Relaxed crystal structures

PtO (P42/mmc), relaxed in r2SCAN+rVV10:
{"group": "P4_2/mmc", "cell": {"a": 3.111, "c": 5.276}, "sites": [["Pt", "2c", 0, 0.5, 0], ["O", "2e", 0, 0, 0.25]]}
